Relaxed structures: Pb2CdBr6

In Pb2CdBr6, every Pb atom was replaced by Ge, Sn or Ba. Each began in the structure of Pb2CdBr6, and the atoms and the lattice relaxed within its symmetry.

Ge2CdBr6 (P-31m), relaxed in rev-vdW-DF2 (VASP):
{"group": "P-31m", "cell": {"a": 6.962, "c": 6.306}, "sites": [["Br", "6k", 0, 0.3306, 0.2554], ["Cd", "1a", 0, 0, 0], ["Ge", "2c", "1/3", "2/3", 0]]}

Ge2CdBr6 (P-31m), relaxed in LDA (SIESTA):
{"group": "P-31m", "cell": {"a": 6.766, "c": 5.973}, "sites": [["Br", "6k", 0, 0.3287, 0.2688], ["Cd", "1a", 0, 0, 0], ["Ge", "2c", "1/3", "2/3", 0]]}

Sn2CdBr6 (P-31m), unstable to distortion according to a learned potential, relaxed in rev-vdW-DF2 (VASP):
{"group": "P-31m", "cell": {"a": 7.334, "c": 6.324}, "sites": [["Br", "6k", 0, 0.3136, 0.2589], ["Cd", "1a", 0, 0, 0], ["Sn", "2c", "1/3", "2/3", 0]]}

Sn2CdBr6 (P-31m), unstable to distortion according to a learned potential, relaxed in LDA (SIESTA):
{"group": "P-31m", "cell": {"a": 7.126, "c": 5.974}, "sites": [["Br", "6k", 0, 0.3112, 0.2729], ["Cd", "1a", 0, 0, 0], ["Sn", "2c", "1/3", "2/3", 0]]}

Ba2CdBr6 (P-31m), relaxed in r2SCAN+rVV10 (VASP):
{"group": "P-31m", "cell": {"a": 7.905, "c": 6.321}, "sites": [["Ba", "2c", "1/3", "2/3", 0], ["Br", "6k", 0, 0.2953, 0.2504], ["Cd", "1a", 0, 0, 0]]}

Ba2CdBr6 (P-31m), relaxed in rev-vdW-DF2 (VASP):
{"group": "P-31m", "cell": {"a": 7.9, "c": 6.328}, "sites": [["Ba", "2c", "1/3", "2/3", 0], ["Br", "6k", 0, 0.2971, 0.2524], ["Cd", "1a", 0, 0, 0]]}

Ba2CdBr6 (P-31m), relaxed in LDA (SIESTA):
{"group": "P-31m", "cell": {"a": 7.71, "c": 5.782}, "sites": [["Ba", "2c", "1/3", "2/3", 0], ["Br", "6k", 0, 0.2957, 0.2689], ["Cd", "1a", 0, 0, 0]]}

Sn2CdBr6 (P-31m), held on the lattice of Pb2CdBr6, relaxed in r2SCAN+rVV10 (VASP):
{"group": "P-31m", "cell": {"a": 7.403, "c": 6.347}, "sites": [["Br", "6k", 0, 0.3131, 0.2514], ["Cd", "1a", 0, 0, 0], ["Sn", "2c", "1/3", "2/3", 0]]}

Sn2CdBr6 (P-31m), held on the lattice of Pb2CdBr6, relaxed in rev-vdW-DF2 (VASP):
{"group": "P-31m", "cell": {"a": 7.429, "c": 6.336}, "sites": [["Br", "6k", 0, 0.3134, 0.2544], ["Cd", "1a", 0, 0, 0], ["Sn", "2c", "1/3", "2/3", 0]]}

Sn2CdBr6 (P-31m), held on the lattice of Pb2CdBr6, relaxed in LDA (SIESTA):
{"group": "P-31m", "cell": {"a": 7.22, "c": 5.977}, "sites": [["Br", "6k", 0, 0.3107, 0.2684], ["Cd", "1a", 0, 0, 0], ["Sn", "2c", "1/3", "2/3", 0]]}
